Relaxed crystal structures

LiPb3 (I4/mmm), relaxed in r2SCAN:
{"group": "I4/mmm", "cell": {"a": 4.783, "c": 9.773}, "sites": [["Li", "2a", 0, 0, 0], ["Pb", "2b", 0, 0, 0.5], ["Pb", "4d", 0, 0.5, 0.25]]}

Be (P63/mmc), relaxed in r2SCAN:
{"group": "P6_3/mmc", "cell": {"a": 2.261, "c": 3.571}, "sites": [["Be", "2c", "1/3", "2/3", 0.25]]}
